Relaxed structures: F-43m InP(110) on Pnma LaYO3(100)

2 cells of InP(110) on 1 of LaYO3(100), with [001] along [001]; the film is strained by +2.0% and −0.3% in the plane and −0.3% along its normal. The learned potential PET-MAD placed the film on the substrate, for up to three pairs of terminations. DFT then relaxed up to 6 Å on each side of the interface, with the rest of the substrate held and the rest of the film rigid, and the same atoms of each slab alone.

The strained slab of F-43m InP(110) alone (22 In and 22 P atoms), relaxed in r2SCAN+rVV10:
44
Lattice="5.8676 0 0 0 8.4871 0 0 0 34.56" pbc="T T F"
P 4.58 2.102 6.687
P 4.58 6.346 6.687
In 3.373 4.224 7.338
In 3.372 8.467 7.339
In 0.023 2.1 8.893
In 0.022 6.344 8.893
P 1.466 4.222 8.995
P 1.466 8.465 8.995
P 4.426 2.097 11.029
P 4.426 6.341 11.029
In 2.972 4.219 11.079
In 2.972 8.462 11.079
In 0.019 2.092 13.127
P 1.464 4.215 13.127
In 0.019 6.336 13.127
P 1.464 8.458 13.127
P 4.398 2.093 15.202
In 2.953 4.214 15.203
P 4.398 6.337 15.202
In 2.953 8.458 15.203
In 0.019 2.092 17.279
P 1.464 4.215 17.278
In 0.019 6.336 17.279
P 1.464 8.458 17.278
P 4.398 2.093 19.354
In 2.953 4.214 19.354
P 4.398 6.337 19.354
In 2.953 8.458 19.354
In 0.019 2.092 21.43
P 1.464 4.215 21.429
In 0.019 6.336 21.43
P 1.464 8.458 21.429
P 4.427 2.096 23.527
In 2.972 4.219 23.47
P 4.427 6.34 23.527
In 2.972 8.462 23.47
In 0.034 2.097 25.649
P 1.469 4.219 25.562
In 0.034 6.341 25.649
P 1.469 8.462 25.562
In 3.368 4.222 27.216
In 3.368 8.465 27.216
P 4.576 2.098 27.856
P 4.576 6.341 27.856
